Relaxed structures: R-3m Bi(01-15) on P3221 SiO2(01-11)

3 cells of Bi(01-15) on 3 of SiO2(01-11), with [3-411] along [10-1-1]; the film is strained by +0.8% and −4.6% in the plane and +2.5% along its normal. The learned potential PET-MAD placed the film on the substrate, for up to three pairs of terminations. DFT then relaxed up to 6 Å on each side of the interface, with the rest of the substrate held and the rest of the film rigid, and the same atoms of each slab alone.

The interface (Bi36O108Si54), relaxed in r2SCAN+rVV10:
198
Lattice="7.311 6.8404 0 -7.311 6.8404 0 0 0 44.8" pbc="T T F"
O -1.329 5.478 6.529
O 3.545 5.478 6.529
O 1.108 12.318 6.529
O -3.066 3.472 7.328
O 1.808 3.472 7.328
O -0.629 10.313 7.328
Si -2.143 4.816 7.643
Si 2.731 4.816 7.643
Si 0.294 11.656 7.643
O -0.113 1.616 7.793
O -2.55 8.456 7.793
O 2.324 8.456 7.793
Si 1.31 2.265 8.213
Si -1.127 9.106 8.213
Si 3.747 9.106 8.213
O -5.008 7.83 8.342
O -0.134 7.83 8.342
O 4.74 7.83 8.342
O -3.228 5.864 8.432
O 1.646 5.864 8.432
O -0.791 12.705 8.432
Si -3.504 7.403 8.498
Si 1.37 7.403 8.498
Si 6.244 7.403 8.498
O -1.294 4.306 9.001
O 3.58 4.306 9.001
O 1.143 11.146 9.001
O 1.1 2.708 9.774
O -1.337 9.549 9.774
O 3.537 9.549 9.774
O -0.722 0.84 10.444
O -3.159 7.68 10.444
O 1.715 7.68 10.444
Si -1.28 4.703 10.532
Si 3.594 4.703 10.532
Si 1.157 11.543 10.532
O -5.162 5.973 10.816
O -0.288 5.973 10.816
O 4.586 5.973 10.816
Si 0.173 2.236 10.966
Si -2.264 9.077 10.966
Si 2.61 9.077 10.966
O -2.695 5.136 11.167
O 2.179 5.136 11.167
O -0.258 11.976 11.167
O -0.857 3.386 11.395
Si -3.714 6.329 11.386
Si 1.16 6.329 11.386
Si 6.034 6.329 11.386
O -3.294 10.226 11.395
O 1.58 10.226 11.395
O 1.107 1.922 12.222
O -1.33 8.762 12.222
O 3.544 8.762 12.222
O -3.767 6.646 12.962
O 1.107 6.646 12.962
O 5.981 6.646 12.962
Si 1.132 2.183 13.817
Si -1.305 9.024 13.817
Si 3.569 9.024 13.817
O -0.762 5.115 13.965
O 4.112 5.115 13.965
O 1.675 11.955 13.965
O -2.782 3.445 14.138
O 2.092 3.444 14.138
O -0.345 10.285 14.138
Si -4.701 6.402 14.253
Si 0.173 6.402 14.253
Si 5.047 6.402 14.253
O -0.345 2.519 14.368
O -2.782 9.36 14.368
O 2.092 9.36 14.368
O -5.636 7.689 14.54
O -0.762 7.689 14.54
O 4.112 7.689 14.54
Si -1.305 3.78 14.688
Si 3.569 3.78 14.688
Si 1.132 10.621 14.688
O -3.767 6.158 15.543
O 1.107 6.158 15.543
O 5.981 6.158 15.543
O -1.33 4.042 16.284
O 3.544 4.042 16.284
O 1.107 10.882 16.284
Si -3.742 6.419 17.139
Si 1.132 6.419 17.139
Si 6.006 6.419 17.139
O 1.675 2.51 17.287
O -0.762 9.351 17.287
O 4.112 9.351 17.287
O -0.345 0.84 17.459
O -2.782 7.68 17.459
O 2.092 7.68 17.459
Si -2.264 3.797 17.574
Si 2.61 3.797 17.574
Si 0.173 10.638 17.574
O -5.219 6.755 17.689
O -0.345 6.755 17.689
O 4.529 6.755 17.689
O -3.199 5.085 17.861
O 1.675 5.085 17.861
O -0.762 11.925 17.861
Si 1.132 1.176 18.01
Si -1.305 8.016 18.01
Si 3.569 8.016 18.01
O -1.33 3.553 18.865
O 3.544 3.553 18.865
O 1.107 10.393 18.865
O 1.107 1.437 19.605
O -1.33 8.277 19.605
O 3.544 8.277 19.605
Si -1.299 3.884 20.441
O 1.607 6.763 20.44
Si 3.591 3.829 20.463
Si 1.153 10.656 20.465
O -3.174 6.735 20.596
O -0.301 5.083 20.716
O -5.185 5.072 20.764
O 4.567 5.076 20.785
O 6.538 6.799 20.757
Si 0.27 1.152 20.938
Si -2.256 8.037 20.918
Si 2.564 7.997 20.852
O -2.758 4.152 21.021
O 2.106 4.184 20.986
O -0.321 11.018 20.983
O -3.202 9.323 21.169
O 1.703 9.32 21.181
Si 1.166 5.468 21.297
O -0.728 2.54 21.41
Si -3.732 5.43 21.366
Si -1.294 12.229 21.425
O 3.465 7.554 22.099
O -5.936 7.818 22.064
O -1.375 7.794 22.231
O -3.732 5.675 22.942
O 1.166 5.814 22.856
O -1.278 12.399 23.004
Si -1.114 2.795 23.257
O -0.794 4.315 23.462
O 4.675 9.303 23.504
Si 3.664 8.019 23.637
Si -5.905 8.133 23.663
Si -1.218 8.074 23.835
O -0.152 1.724 23.942
O 2.368 2.532 23.939
O -0.182 9.299 23.992
O 1.694 11.047 24.007
Si 0.242 5.426 24.169
Si -4.612 5.449 24.304
O 2.292 8.495 24.29
O 4.273 4.24 24.43
O -5.554 6.794 24.445
Si 5.289 5.505 24.47
O -0.661 6.728 24.512
O 4.357 6.853 24.472
O -2.613 8.468 24.536
Si 1.22 9.666 24.738
Si -3.653 9.672 24.933
O 1.023 4.846 25.387
O -3.719 5.252 25.591
O -0.996 12.298 25.669
Bi -0.062 0.083 27.063
Bi 2.552 2.482 27.38
Bi 3.163 7.402 27.363
Bi 0.994 9.568 27.428
Bi -4.717 5.357 27.567
Bi 1.114 5.159 27.721
Bi -1.282 7.24 29.181
Bi -1.231 2.77 29.281
Bi -1.235 12.047 29.408
Bi -3.072 9.583 29.893
Bi 4.121 7.442 30.189
Bi -3.038 5.013 30.308
Bi 1.882 5.043 31.018
Bi -5.424 7.368 31.052
Bi 1.841 9.662 31.261
Bi 0.021 7.311 31.93
Bi 0.08 2.794 31.991
Bi 0.103 11.977 32.137
Bi -2.232 5.067 33.365
Bi 5.079 7.347 33.365
Bi -2.232 9.627 33.365
Bi 3.207 5.071 34.187
Bi -4.104 7.351 34.187
Bi 3.207 9.631 34.187
Bi 0.865 2.794 35.385
Bi 0.865 7.354 35.385
Bi 0.865 11.915 35.385
Bi -0.996 5.075 36.118
Bi 6.315 7.356 36.118
Bi -0.996 9.636 36.118
Bi 3.916 5.082 37.304
Bi -3.396 7.362 37.304
Bi 3.916 9.642 37.304
Bi 2.08 2.802 38.15
Bi -5.231 5.082 38.15
Bi 2.08 7.362 38.15

The strained slab of R-3m Bi(01-15) alone (Bi36), relaxed in r2SCAN+rVV10:
36
Lattice="7.311 6.8404 0 -7.311 6.8404 0 0 0 25.6" pbc="T T F"
Bi 2.982 2.897 7.39
Bi -4.329 5.178 7.39
Bi 2.982 7.457 7.39
Bi 1.155 5.177 8.263
Bi -6.156 7.458 8.263
Bi 1.156 9.738 8.263
Bi -1.306 2.897 9.209
Bi -1.306 7.458 9.209
Bi -1.306 12.018 9.209
Bi -3.096 5.178 10.115
Bi 4.215 7.458 10.115
Bi -3.096 9.738 10.115
Bi 1.897 5.176 11.254
Bi -5.414 7.457 11.254
Bi 1.897 9.737 11.254
Bi -0.038 2.897 11.933
Bi -0.038 7.457 11.933
Bi -0.038 12.017 11.933
Bi -2.236 5.17 13.522
Bi 5.075 7.45 13.522
Bi -2.236 9.73 13.522
Bi 3.202 5.174 14.343
Bi -4.109 7.454 14.343
Bi 3.202 9.734 14.343
Bi 0.861 2.898 15.542
Bi 0.861 7.458 15.542
Bi 0.861 12.018 15.542
Bi -1.001 5.179 16.274
Bi 6.31 7.459 16.274
Bi -1.001 9.739 16.274
Bi 3.911 5.185 17.46
Bi -3.4 7.465 17.46
Bi 3.911 9.745 17.46
Bi 2.076 2.905 18.306
Bi -5.236 5.185 18.306
Bi 2.076 7.465 18.306
